Relaxed crystal structures

Cs3NiO2(CO3) (P-1), relaxed in r2SCAN+U:
{"group": "P-1", "cell": {"a": 9.432, "b": 5.392, "c": 9.577, "alpha": 83.85, "beta": 114.74, "gamma": 93.47}, "sites": [["Cs", "2i", 0.3321, 0.2155, 0.3946], ["Cs", "2i", 0.0344, 0.2663, 0.6666], ["Cs", "2i", 0.6116, 0.2694, 0.9212], ["Ni", "2i", 0.0011, 0.2496, 0.0029], ["C", "2i", 0.6771, 0.2622, 0.3176], ["O", "2i", 0.6836, 0.3773, 0.4323], ["O", "2i", 0.8044, 0.2095, 0.308], ["O", "2i", 0.5427, 0.2014, 0.213], ["O", "2i", 0.1147, 0.9766, 0.1212], ["O", "2i", 0.1128, 0.4834, 0.123]]}

Cs3NiO2(CO3) (P-1), relaxed in r2SCAN+U:
{"group": "P-1", "cell": {"a": 9.752, "b": 5.246, "c": 10.252, "alpha": 99.85, "beta": 121.9, "gamma": 87.46}, "sites": [["Cs", "2i", 0.368, 0.2741, 0.0503], ["Cs", "2i", 0.6736, 0.2523, 0.5996], ["Cs", "2i", 0.9615, 0.2348, 0.3351], ["Ni", "1a", 0, 0, 0], ["Ni", "1c", 0, 0.5, 0], ["C", "2i", 0.3463, 0.2564, 0.6894], ["O", "2i", 0.4795, 0.1767, 0.7975], ["O", "2i", 0.344, 0.3455, 0.5781], ["O", "2i", 0.2162, 0.2488, 0.6932], ["O", "2i", 0.0936, 0.3018, 0.1456], ["O", "2i", 0.9839, 0.1969, 0.8686]]}

Rb3NiO2(CO3) (P-1), relaxed in r2SCAN+U:
{"group": "P-1", "cell": {"a": 9.067, "b": 5.244, "c": 9.474, "alpha": 103.25, "beta": 121.36, "gamma": 83.31}, "sites": [["Rb", "2i", 0.3697, 0.2559, 0.0496], ["Rb", "2i", 0.6736, 0.2463, 0.5931], ["Rb", "2i", 0.9409, 0.2483, 0.337], ["Ni", "1a", 0, 0, 0], ["Ni", "1c", 0, 0.5, 0], ["C", "2i", 0.3651, 0.2744, 0.7013], ["O", "2i", 0.5137, 0.206, 0.8173], ["O", "2i", 0.3585, 0.4413, 0.6162], ["O", "2i", 0.2244, 0.1794, 0.6713], ["O", "2i", 0.0952, 0.3078, 0.1579], ["O", "2i", 0.9894, 0.1834, 0.8594]]}

Cs3NiO2(CO3) (P-1), relaxed in r2SCAN+U:
{"group": "P-1", "cell": {"a": 5.555, "b": 5.468, "c": 15.417, "alpha": 94.2, "beta": 102.83, "gamma": 91.36}, "sites": [["Cs", "2i", 0.5852, 0.8035, 0.1402], ["Cs", "2i", 0.1241, 0.3125, 0.2576], ["Cs", "2i", 0.2428, 0.7686, 0.5174], ["Ni", "2i", 0.0011, 0.2505, 0.0011], ["C", "2i", 0.7279, 0.6894, 0.3509], ["O", "2i", 0.6519, 0.7183, 0.4247], ["O", "2i", 0.8819, 0.8488, 0.3333], ["O", "2i", 0.6521, 0.498, 0.2967], ["O", "2i", 0.0405, 0.0245, 0.0806], ["O", "2i", 0.0377, 0.5295, 0.0803]]}

Cs3NiO2(CO3) (P-1), relaxed in r2SCAN+U:
{"group": "P-1", "cell": {"a": 5.481, "b": 8.548, "c": 10.351, "alpha": 62.9, "beta": 89.67, "gamma": 90.27}, "sites": [["Cs", "2i", 0.2525, 0.1567, 0.3852], ["Cs", "2i", 0.2454, 0.4586, 0.6786], ["Cs", "2i", 0.2467, 0.9473, 0.8747], ["Ni", "2i", 0.2499, 0.4978, 0.0022], ["C", "2i", 0.2511, 0.8045, 0.3299], ["O", "2i", -0.0028, 0.6143, 0.8765], ["O", "2i", 0.2506, 0.8276, 0.1977], ["O", "2i", 0.0475, 0.7946, 0.3974], ["O", "2i", 0.4549, 0.793, 0.396], ["O", "2i", 0.5111, 0.3863, 0.1232]]}
